Relaxed crystal structures

Ag3GaSnO5 (I4mm), relaxed in r2SCAN+rVV10:
{"group": "I4mm", "cell": {"a": 3.884, "c": 17.951}, "sites": [["Ag", "2a", 0, 0, 0], ["Ag", "4b", 0, 0.5, 0.2091], ["Ga", "2a", 0, 0, 0.5717], ["Sn", "2a", 0, 0, 0.3602], ["O", "2a", 0, 0, 0.4681], ["O", "4b", 0, 0.5, 0.0924], ["O", "4b", 0, 0.5, 0.3272]]}

Ag3GaSnO5 (C2/m), relaxed in r2SCAN+rVV10:
{"group": "C2/m", "cell": {"a": 5.338, "b": 15.918, "c": 6.601, "beta": 107.73}, "sites": [["Ag", "2a", 0, 0, 0], ["Ga", "4g", 0, 0.2026, 0], ["Sn", "4g", 0, 0.3973, 0], ["Ag", "2d", 0.5, 0, 0.5], ["Ag", "4h", 0.5, 0.2019, 0.5], ["Ag", "4h", 0.5, 0.389, 0.5], ["O", "4i", 0.4741, 0, 0.1856], ["O", "8j", 0.3872, 0.2021, 0.1625], ["O", "8j", 0.3886, 0.3808, 0.1703]]}

Ag3GaSnO5 (Cmc21), relaxed in r2SCAN+rVV10:
{"group": "Cmc2_1", "cell": {"a": 15.874, "b": 5.314, "c": 12.587}, "sites": [["Ag", "4a", 0, -0.0073, 0.05], ["Ga", "8b", 0.2017, 0.0075, -0.0312], ["Sn", "8b", 0.3978, 0.0064, -0.0323], ["Ag", "4a", 0, 0.3592, 0.2249], ["Ag", "8b", 0.2021, 0.3298, 0.2177], ["Ag", "8b", 0.3896, 0.3329, 0.2256], ["O", "4a", 0, 0.4184, 0.0633], ["O", "8b", 0.2014, 0.331, 0.0494], ["O", "8b", 0.3736, 0.3187, 0.0596], ["O", "4a", 0, 0.6512, 0.8868], ["O", "8b", 0.2028, 0.6783, 0.8865], ["O", "8b", 0.3884, 0.6713, 0.8903]]}

Ag3GaSnO5 (C2/m), relaxed in r2SCAN+rVV10:
{"group": "C2/m", "cell": {"a": 12.806, "b": 3.074, "c": 15.018, "beta": 105.19}, "sites": [["Ag", "2a", 0, 0, 0], ["Ag", "2c", 0, 0, 0.5], ["Ag", "4i", 0.8323, 0, 0.1511], ["Ag", "4i", 0.412, 0, 0.3242], ["Sn", "4i", 0.1187, 0, 0.2271], ["Ga", "4i", 0.7079, 0, 0.4146], ["O", "4i", -0.0189, 0, 0.1322], ["O", "4i", 0.5753, 0, 0.3099], ["O", "4i", 0.1604, 0, 0.4822], ["O", "4i", 0.2534, 0, 0.3466], ["O", "4i", 0.6805, 0, 0.1701]]}

Ag3GaSnO5 (P21/c), relaxed in r2SCAN+rVV10:
{"group": "P2_1/c", "cell": {"a": 15.796, "b": 5.331, "c": 12.58, "beta": 89.51}, "sites": [["Sn", "4e", 0.0548, 0.25, 0.0035], ["Ag", "4e", 0.1557, 0.7357, 0.0868], ["Sn", "4e", 0.2599, 0.2489, 0.0111], ["Ga", "4e", 0.3597, 0.7494, 0.0087], ["Ga", "4e", 0.4549, 0.25, 0.0032], ["O", "4e", 0.0249, 0.557, 0.0956], ["O", "4e", 0.1544, 0.1601, 0.1039], ["O", "4e", 0.2834, 0.561, 0.1029], ["O", "4e", 0.3627, 0.0768, 0.0902], ["O", "4e", 0.4573, 0.5822, 0.0825], ["O", "4e", 0.0477, 0.9229, 0.9221], ["O", "4e", 0.1607, 0.3975, 0.9286], ["O", "4e", 0.267, 0.9128, 0.9353], ["O", "4e", 0.3588, 0.4192, 0.926], ["O", "4e", 0.4514, 0.9179, 0.9227], ["Ag", "4e", 0.0443, 0.5772, 0.2587], ["Ag", "4e", 0.1573, 0.1021, 0.2661], ["Ag", "4e", 0.2653, 0.5845, 0.2693], ["Ag", "4e", 0.359, 0.083, 0.2581], ["Ag", "4e", 0.4529, 0.5836, 0.2525]]}

Ag3GaSnO5 (P-1), relaxed in r2SCAN+rVV10:
{"group": "P-1", "cell": {"a": 31.588, "b": 5.346, "c": 6.563, "alpha": 106.64, "beta": 90.22, "gamma": 89.94}, "sites": [["Sn", "2i", 0.0273, 0.2508, 0.0038], ["Ag", "2i", 0.0794, 0.7969, 0.1695], ["Sn", "2i", 0.1301, 0.248, 0.0012], ["Sn", "2i", 0.1849, 0.7443, -0.0106], ["Ag", "2i", 0.2359, 0.196, 0.8188], ["Sn", "2i", 0.2875, 0.7422, -0.0259], ["Ga", "2i", 0.3375, 0.2425, -0.0232], ["Ga", "2i", 0.3849, 0.7452, -0.0152], ["Ga", "2i", 0.4306, 0.2478, -0.0076], ["Ga", "2i", 0.477, 0.7491, -0.0024], ["O", "2i", 0.0146, 0.6242, 0.1874], ["O", "2i", 0.0226, 0.8678, 0.841], ["O", "2i", 0.079, 0.2307, 0.1979], ["O", "2i", 0.0785, 0.3367, 0.8455], ["O", "2i", 0.1443, 0.6201, 0.1854], ["O", "2i", 0.134, 0.8644, 0.8387], ["O", "2i", 0.1806, 0.1272, 0.1532], ["O", "2i", 0.1709, 0.3719, 0.807], ["O", "2i", 0.2377, 0.6617, 0.1432], ["O", "2i", 0.2348, 0.7593, 0.7867], ["O", "2i", 0.2911, 0.1309, 0.1256], ["O", "2i", 0.2991, 0.366, 0.7911], ["O", "2i", 0.3372, 0.6315, 0.1424], ["O", "2i", 0.3386, 0.858, 0.8133], ["O", "2i", 0.3835, 0.1333, 0.1447], ["O", "2i", 0.3858, 0.3583, 0.8271], ["O", "2i", 0.43, 0.6396, 0.1542], ["O", "2i", 0.4313, 0.8563, 0.8301], ["O", "2i", 0.4762, 0.14, 0.1583], ["O", "2i", 0.4775, 0.3586, 0.8366], ["Ag", "2i", 0.0219, 0.7535, 0.5148], ["Ag", "2i", 0.0787, 0.2901, 0.5246], ["Ag", "2i", 0.1357, 0.7512, 0.5123], ["Ag", "2i", 0.1792, 0.2418, 0.4797], ["Ag", "2i", 0.2358, 0.7074, 0.4624], ["Ag", "2i", 0.2905, 0.2411, 0.4576], ["Ag", "2i", 0.3366, 0.7445, 0.4781], ["Ag", "2i", 0.3837, 0.2459, 0.4861], ["Ag", "2i", 0.4303, 0.7481, 0.492], ["Ag", "2i", 0.4767, 0.2494, 0.4975]]}

Ag3GaSnO5 (P31m), relaxed in r2SCAN+rVV10:
{"group": "P31m", "cell": {"a": 5.4, "c": 31.562}, "sites": [["Sn", "2b", "1/3", "2/3", 0], ["Ag", "1a", 0, 0, 0.0378], ["O", "3c", 0.3529, 0, 0.9668], ["O", "3c", 0.5892, 0, 0.0395], ["Ag", "3c", 0.639, 0, 0.1058], ["Sn", "2b", "1/3", "2/3", 0.205], ["Ag", "1a", 0, 0, 0.2425], ["O", "3c", 0.6479, 0, 0.1718], ["O", "3c", 0.4108, 0, 0.2445], ["Ag", "3c", 0.3604, 0, 0.3107], ["Sn", "2b", "1/3", "2/3", 0.4099], ["Ag", "1a", 0, 0, 0.4468], ["O", "3c", 0.352, 0, 0.3767], ["O", "3c", 0.5884, 0, 0.4495], ["Ag", "3c", 0.642, 0, 0.5155], ["O", "3c", 0.6669, 0, 0.5816], ["Ga", "3c", 0.3333, 0, 0.612], ["O", "1a", 0, 0, 0.642], ["O", "2b", "1/3", "2/3", 0.6421], ["Ag", "1a", 0, 0, 0.7083], ["Ag", "2b", "1/3", "2/3", 0.7084], ["O", "1a", 0, 0, 0.7743], ["O", "2b", "1/3", "2/3", 0.7745], ["Ga", "3c", 0.6668, 0, 0.8048], ["O", "3c", 0.3324, 0, 0.8348], ["Ag", "3c", 0.3331, 0, 0.9012]]}

Ag3GaSnO5 (P-1), relaxed in r2SCAN+rVV10:
{"group": "P-1", "cell": {"a": 17.068, "b": 5.358, "c": 13.038, "alpha": 105.67, "beta": 67.58, "gamma": 95.81}, "sites": [["Sn", "2i", 0.0536, 0.2483, -0.0267], ["Ag", "2i", 0.1568, 0.7858, -0.0032], ["Sn", "2i", 0.258, 0.245, -0.127], ["Sn", "2i", 0.3671, 0.7482, -0.1777], ["Ag", "2i", 0.4678, 0.2086, -0.2989], ["Sn", "2i", 0.5716, 0.7511, -0.2803], ["Ga", "2i", 0.6726, 0.2474, -0.3374], ["Ga", "2i", 0.7677, 0.7451, -0.3897], ["Ga", "2i", 0.86, 0.2455, -0.4368], ["Ga", "2i", 0.9535, 0.748, -0.4791], ["O", "2i", 0.0291, 0.6174, 0.0799], ["O", "2i", 0.0414, 0.8723, -0.1061], ["O", "2i", 0.1551, 0.2191, 0.0202], ["O", "2i", 0.1564, 0.3306, -0.1604], ["O", "2i", 0.2838, 0.6131, -0.0426], ["O", "2i", 0.2727, 0.8692, -0.2196], ["O", "2i", 0.353, 0.1252, -0.0881], ["O", "2i", 0.3425, 0.3802, -0.2603], ["O", "2i", 0.4712, 0.6779, -0.1425], ["O", "2i", 0.4689, 0.771, -0.3262], ["O", "2i", 0.5822, 0.1357, -0.2112], ["O", "2i", 0.5936, 0.3786, -0.3836], ["O", "2i", 0.6749, 0.6318, -0.2559], ["O", "2i", 0.6714, 0.867, -0.4169], ["O", "2i", 0.7676, 0.1291, -0.3111], ["O", "2i", 0.7679, 0.3642, -0.4674], ["O", "2i", 0.8596, 0.6346, -0.3563], ["O", "2i", 0.8605, 0.8591, -0.5154], ["O", "2i", 0.9513, 0.1337, -0.4005], ["O", "2i", 0.955, 0.3633, -0.5589], ["Ag", "2i", 0.0452, 0.7517, 0.2369], ["Ag", "2i", 0.148, 0.2713, 0.188], ["Ag", "2i", 0.2533, 0.7547, 0.1359], ["Ag", "2i", 0.3434, 0.249, 0.0813], ["Ag", "2i", 0.4516, 0.7518, 0.0326], ["Ag", "2i", 0.0478, 0.7513, -0.2753], ["Ag", "2i", 0.1476, 0.2496, -0.3216], ["Ag", "2i", 0.2464, 0.7487, -0.3713], ["Ag", "2i", 0.339, 0.2494, -0.4235], ["Ag", "2i", 0.4414, 0.729, -0.4733]]}

Ag3GaSnO5 (P2/c), relaxed in r2SCAN+rVV10:
{"group": "P2/c", "cell": {"a": 15.778, "b": 5.346, "c": 12.919, "beta": 103.33}, "sites": [["Ag", "2e", 0, 0.0761, 0.25], ["Ag", "2f", 0.5, 0.5843, 0.25], ["Ag", "4g", 0.0986, 0.4201, 0.7606], ["Ag", "4g", 0.17, 0.2579, 0.584], ["Ag", "4g", 0.2082, 0.1102, 0.2726], ["Ag", "4g", 0.3148, 0.4174, 0.7624], ["Ag", "4g", 0.406, 0.0826, 0.2578], ["Ga", "4g", 0.3612, 0.2498, 0.5089], ["Ga", "4g", 0.4551, 0.2507, 0.0041], ["Sn", "4g", 0.0551, 0.2488, 0.0037], ["Sn", "4g", 0.2606, 0.2485, 0.0106], ["O", "4g", 0.0263, 0.0693, 0.4156], ["O", "4g", 0.0438, 0.4446, 0.596], ["O", "4g", 0.1449, 0.384, 0.9238], ["O", "4g", 0.1751, 0.1649, 0.1069], ["O", "4g", 0.254, 0.0869, 0.4359], ["O", "4g", 0.301, 0.4365, 0.5992], ["O", "4g", 0.3443, 0.4176, 0.9276], ["O", "4g", 0.3796, 0.0778, 0.0904], ["O", "4g", 0.4362, 0.082, 0.4247], ["O", "4g", 0.4732, 0.4175, 0.5817]]}

Ag3GaSnO5 (P-1), no spin, relaxed in r2SCAN+rVV10:
{"group": "P-1", "cell": {"a": 31.552, "b": 5.351, "c": 6.541, "alpha": 81.73, "beta": 76.52, "gamma": 89.95}, "sites": [["Sn", "2i", 0.0278, 0.2487, -0.0031], ["Ag", "2i", 0.0737, 0.713, 0.1381], ["Sn", "2i", 0.1313, 0.2507, -0.0203], ["Sn", "2i", 0.1862, 0.7554, 0.9656], ["Ag", "2i", 0.2442, 0.2922, 0.8084], ["Sn", "2i", 0.289, 0.7618, 0.9513], ["Ga", "2i", 0.3391, 0.259, 0.9565], ["Ga", "2i", 0.3861, 0.7569, 0.9664], ["Ga", "2i", 0.4314, 0.2549, 0.9808], ["Ga", "2i", 0.4771, 0.7511, 0.9941], ["O", "2i", 0.0072, 0.5262, 0.18], ["O", "2i", 0.0714, 0.125, 0.1813], ["O", "2i", 0.1366, 0.5252, 0.1652], ["O", "2i", 0.1715, 0.0411, 0.1425], ["O", "2i", 0.2312, 0.5918, 0.1241], ["O", "2i", 0.2851, 0.0722, 0.1007], ["O", "2i", 0.3305, 0.5625, 0.1184], ["O", "2i", 0.3764, 0.0617, 0.1235], ["O", "2i", 0.422, 0.5617, 0.141], ["O", "2i", 0.4678, 0.0584, 0.1516], ["O", "2i", 0.0287, 0.9531, 0.8342], ["O", "2i", 0.0864, 0.418, 0.8247], ["O", "2i", 0.1458, 0.9641, 0.8033], ["O", "2i", 0.1811, 0.4796, 0.7818], ["O", "2i", 0.2463, 0.8785, 0.7597], ["O", "2i", 0.3097, 0.4786, 0.774], ["O", "2i", 0.3485, 0.9605, 0.7923], ["O", "2i", 0.3953, 0.4525, 0.8124], ["O", "2i", 0.4406, 0.9478, 0.821], ["O", "2i", 0.4864, 0.4451, 0.8351], ["Ag", "1g", 0, 0.5, 0.5], ["Ag", "1h", 0.5, 0.5, 0.5], ["Ag", "2i", 0.0534, 0.0113, 0.5096], ["Ag", "2i", 0.109, 0.4949, 0.4956], ["Ag", "2i", 0.1586, 0.0031, 0.4729], ["Ag", "2i", 0.2085, 0.5123, 0.4522], ["Ag", "2i", 0.2627, 1.002, 0.4292], ["Ag", "2i", 0.3155, 0.513, 0.4487], ["Ag", "2i", 0.3611, 0.0099, 0.4574], ["Ag", "2i", 0.4079, 0.5069, 0.4767], ["Ag", "2i", 0.4539, 0.0035, 0.4863]]}
